Relaxed structures: P63/mmc LaSeF(10-12) on F-43m SiC(110)

2 cells of LaSeF(10-12) on 7 of SiC(110), with [1-210] along [001]; the film is strained by +3.5% and −1.8% in the plane and −0.7% along its normal. The learned potential PET-MAD placed the film on the substrate, for up to three pairs of terminations. DFT then relaxed up to 6 Å on each side of the interface, with the rest of the substrate held and the rest of the film rigid, and the same atoms of each slab alone.

The interface (84 C, 28 F, 28 La, 28 Se and 84 Si atoms), relaxed in r2SCAN+rVV10:
252
Lattice="0 4.3503 0 -21.5331 0 0 0 0 50.4" pbc="T T F"
C -18.459 1.129 7.142
C -15.383 1.129 7.142
C -12.307 1.129 7.142
C -9.231 1.129 7.142
C -6.155 1.129 7.142
C -3.079 1.129 7.142
C -0.002 1.129 7.142
Si -19.999 1.952 7.379
Si -16.923 1.952 7.379
Si -13.846 1.952 7.379
Si -10.77 1.952 7.379
Si -7.694 1.952 7.379
Si -4.618 1.952 7.379
Si -1.542 1.952 7.379
Si -18.458 0.003 8.611
Si -15.382 0.003 8.611
Si -12.306 0.003 8.611
Si -9.23 0.003 8.611
Si -6.154 0.003 8.611
Si -3.077 0.003 8.611
Si -0.001 0.003 8.611
C -19.997 3.291 8.649
C -16.921 3.291 8.649
C -13.845 3.291 8.649
C -10.768 3.291 8.649
C -7.692 3.291 8.649
C -4.616 3.291 8.649
C -1.54 3.291 8.649
C -18.459 1.085 10.193
C -15.382 1.085 10.193
C -12.306 1.085 10.193
C -9.23 1.085 10.193
C -6.154 1.085 10.193
C -3.078 1.085 10.193
C -0.002 1.085 10.193
Si -19.996 2.173 10.219
Si -16.92 2.173 10.219
Si -13.844 2.173 10.219
Si -10.768 2.173 10.219
Si -7.692 2.173 10.219
Si -4.616 2.173 10.219
Si -1.539 2.173 10.219
Si -18.458 0.003 11.734
Si -15.382 0.003 11.734
Si -12.306 0.003 11.734
Si -9.229 0.003 11.734
Si -6.153 0.003 11.734
Si -3.077 0.003 11.734
Si -0.001 0.003 11.734
C -19.997 3.267 11.738
C -16.921 3.267 11.738
C -13.844 3.267 11.738
C -10.768 3.267 11.738
C -7.692 3.267 11.738
C -4.616 3.267 11.738
C -1.54 3.267 11.738
C -18.457 1.088 13.272
C -15.381 1.088 13.272
C -12.305 1.088 13.272
C -9.229 1.088 13.272
C -6.152 1.088 13.272
C -3.076 1.088 13.272
C 0 1.088 13.272
Si -19.995 2.175 13.272
Si -16.919 2.175 13.272
Si -13.843 2.175 13.272
Si -10.767 2.175 13.272
Si -7.69 2.175 13.272
Si -4.614 2.175 13.272
Si -1.538 2.175 13.272
Si -18.457 0 14.81
Si -15.381 0 14.81
Si -12.305 0 14.81
Si -9.229 0 14.81
Si -6.152 0 14.81
Si -3.076 0 14.81
Si 0 0 14.81
C -19.995 3.263 14.81
C -16.919 3.263 14.81
C -13.843 3.263 14.81
C -10.767 3.263 14.81
C -7.69 3.263 14.81
C -4.614 3.263 14.81
C -1.538 3.263 14.81
C -18.457 1.088 16.349
C -15.381 1.088 16.349
C -12.305 1.088 16.349
C -9.229 1.088 16.349
C -6.152 1.088 16.349
C -3.076 1.088 16.349
C 0 1.088 16.349
Si -19.995 2.175 16.349
Si -16.919 2.175 16.349
Si -13.843 2.175 16.349
Si -10.767 2.175 16.349
Si -7.69 2.175 16.349
Si -4.614 2.175 16.349
Si -1.538 2.175 16.349
Si -18.457 0 17.887
Si -15.381 0 17.887
Si -12.305 0 17.887
Si -9.229 0 17.887
Si -6.152 0 17.887
Si -3.076 0 17.887
Si 0 0 17.887
C -19.995 3.263 17.887
C -16.919 3.263 17.887
C -13.843 3.263 17.887
C -10.767 3.263 17.887
C -7.69 3.263 17.887
C -4.614 3.263 17.887
C -1.538 3.263 17.887
C -18.456 1.081 19.439
C -15.388 1.082 19.439
C -12.305 1.097 19.417
C -9.225 1.092 19.434
C -6.149 1.093 19.419
C -3.077 1.085 19.436
C -0.004 1.098 19.409
Si -19.985 2.171 19.417
Si -16.92 2.178 19.444
Si -13.855 2.177 19.429
Si -10.757 2.18 19.423
Si -7.687 2.183 19.432
Si -4.611 2.181 19.433
Si -1.555 2.176 19.423
Si -6.141 0.003 20.95
C -19.996 3.252 20.948
Si -12.307 4.339 20.923
Si -0.011 4.327 20.895
Si -9.21 0.006 20.978
Si -3.089 0.008 20.991
C -16.928 3.24 21.001
C -13.854 3.255 20.964
C -10.752 3.268 20.954
C -7.684 3.264 20.968
C -4.606 3.258 20.97
C -1.553 3.26 20.962
Si -18.453 4.336 20.983
Si -15.393 4.346 20.99
C -0.025 1.134 22.437
C -12.287 1.15 22.468
C -6.136 1.119 22.473
Si -19.997 2.147 22.49
Si -13.86 2.176 22.548
Si -10.725 2.186 22.507
Si -7.659 2.185 22.54
Si -1.583 2.183 22.528
C -18.485 1.059 22.563
C -15.395 1.082 22.558
C -9.198 1.102 22.559
C -3.078 1.085 22.572
Si -16.942 2.154 22.596
Si -4.602 2.195 22.566
Si -0.021 4.122 23.6
Si -12.313 4.155 23.677
Si -6.113 4.248 23.834
C -20.09 3.218 23.999
C -13.814 3.31 24.008
C -10.739 3.324 23.985
C -7.608 3.251 24.043
C -4.638 3.28 24.047
Si -18.512 4.186 24.024
Si -15.412 4.235 24.012
Si -9.137 4.235 24.017
C -16.952 3.232 24.101
C -1.515 3.294 24.064
Si -3.112 4.271 24.103
F -6.096 0.718 25.371
F -15.604 0.703 25.459
Se -3.165 1.221 26.146
La -0.112 2.305 26.094
Se -18.933 0.673 26.232
Se -8.942 0.65 26.331
La -11.31 2.597 26.302
La -6.466 2.758 26.524
La -16.875 2.755 26.812
F -11.959 0.419 26.906
F -0.493 0.085 26.979
Se -14.09 2.603 27.102
F -7.931 2.628 28.525
F -18.75 2.642 28.61
La -2.488 0.286 28.826
La -13.344 0.418 28.95
Se -5.631 0.37 29.072
Se -16.425 0.45 29.21
Se -0.253 2.439 29.248
Se -10.935 2.588 29.308
F -3.341 2.5 29.547
La -19.4 0.397 29.644
La -8.661 0.414 29.61
F -14.029 2.581 29.963
F -21.039 0.374 31.467
F -10.272 0.374 31.467
La -15.682 2.55 31.501
La -4.916 2.55 31.501
Se -13.371 0.376 31.931
Se -2.604 0.376 31.931
Se -18.755 2.554 31.933
Se -7.989 2.554 31.933
F -16.472 0.375 32.39
F -5.705 0.375 32.39
La -11.058 2.55 32.36
La -0.291 2.55 32.36
La -18.059 0.375 34.204
La -7.292 0.375 34.204
F -12.649 2.549 34.17
F -1.882 2.549 34.17
Se -21.132 0.379 34.635
Se -10.365 0.379 34.635
Se -15.747 2.551 34.634
Se -4.981 2.551 34.634
La -13.434 0.375 35.063
La -2.668 0.375 35.063
F -18.848 2.55 35.092
F -8.082 2.55 35.092
F -15.025 0.374 36.872
F -4.259 0.374 36.872
La -20.435 2.55 36.906
La -9.669 2.55 36.906
Se -18.124 0.376 37.336
Se -7.357 0.376 37.336
Se -12.742 2.554 37.337
Se -1.975 2.554 37.337
F -21.225 0.375 37.795
F -10.458 0.375 37.795
La -15.811 2.55 37.765
La -5.044 2.55 37.765
F -17.368 2.548 39.526
F -6.602 2.548 39.526
La -12.072 0.378 39.651
La -1.305 0.378 39.651
Se -20.483 2.549 39.983
Se -9.717 2.549 39.983
Se -15.067 0.375 40.053
Se -4.3 0.375 40.053
La -18.037 0.374 40.536
La -7.27 0.374 40.536
F -12.829 2.552 40.608
F -2.063 2.552 40.608
F -19.69 0.376 42.366
F -8.923 0.376 42.366
La -14.53 2.547 42.407
La -3.764 2.547 42.407
Se -17.522 2.548 42.642
Se -6.756 2.548 42.642
La -20.565 2.553 42.819
La -9.798 2.553 42.819
Se -11.925 0.378 42.876
Se -1.158 0.378 42.876
F -14.951 0.369 43.271
F -4.185 0.369 43.271

The strained slab of P63/mmc LaSeF(10-12) alone (28 F, 28 La and 28 Se atoms), relaxed in r2SCAN+rVV10:
84
Lattice="0 4.3503 0 -21.5331 0 0 0 0 30.72" pbc="T T F"
F -16.601 0.38 6.702
F -5.834 0.38 6.702
Se -19.608 0.381 7.139
Se -8.842 0.381 7.139
La -10.983 2.556 7.161
La -0.217 2.556 7.161
Se -14.028 2.556 7.349
Se -3.261 2.556 7.349
F -11.861 0.381 7.586
F -1.095 0.381 7.586
La -17.03 2.557 7.608
La -6.264 2.557 7.608
F -18.718 2.557 9.396
F -7.952 2.557 9.396
La -13.48 0.381 9.462
La -2.713 0.381 9.462
Se -16.473 0.381 9.936
Se -5.707 0.381 9.936
Se -11.065 2.556 10.005
Se -0.298 2.556 10.005
La -19.479 0.382 10.363
La -8.712 0.382 10.363
F -14.184 2.557 10.456
F -3.417 2.557 10.456
F -21.091 0.38 12.194
F -10.325 0.38 12.194
La -15.735 2.556 12.228
La -4.968 2.556 12.228
Se -13.423 0.382 12.658
Se -2.657 0.382 12.658
Se -18.808 2.56 12.659
Se -8.041 2.56 12.659
F -16.524 0.381 13.117
F -5.758 0.381 13.117
La -11.11 2.556 13.087
La -0.344 2.556 13.087
La -18.111 0.381 14.931
La -7.345 0.381 14.931
F -12.701 2.555 14.896
F -1.935 2.555 14.896
Se -21.184 0.385 15.362
Se -10.418 0.385 15.362
Se -15.8 2.557 15.36
Se -5.033 2.557 15.36
La -13.487 0.381 15.79
La -2.72 0.381 15.79
F -18.901 2.556 15.819
F -8.134 2.556 15.819
F -15.078 0.38 17.599
F -4.311 0.38 17.599
La -20.488 2.556 17.633
La -9.721 2.556 17.633
Se -18.176 0.382 18.063
Se -7.41 0.382 18.063
Se -12.794 2.56 18.064
Se -2.027 2.56 18.064
F -21.277 0.381 18.521
F -10.511 0.381 18.521
La -15.863 2.556 18.492
La -5.097 2.556 18.492
F -17.421 2.554 20.253
F -6.654 2.554 20.253
La -12.124 0.384 20.378
La -1.358 0.384 20.378
Se -20.536 2.555 20.709
Se -9.769 2.555 20.709
Se -15.119 0.381 20.78
Se -4.352 0.381 20.78
La -18.089 0.38 21.262
La -7.323 0.38 21.262
F -12.882 2.558 21.334
F -2.115 2.558 21.334
F -19.742 0.382 23.093
F -8.976 0.382 23.093
La -14.583 2.553 23.133
La -3.816 2.553 23.133
Se -17.575 2.554 23.369
Se -6.808 2.554 23.369
La -20.617 2.559 23.546
La -9.85 2.559 23.546
Se -11.977 0.384 23.603
Se -1.21 0.384 23.603
F -15.004 0.375 23.997
F -4.237 0.375 23.997
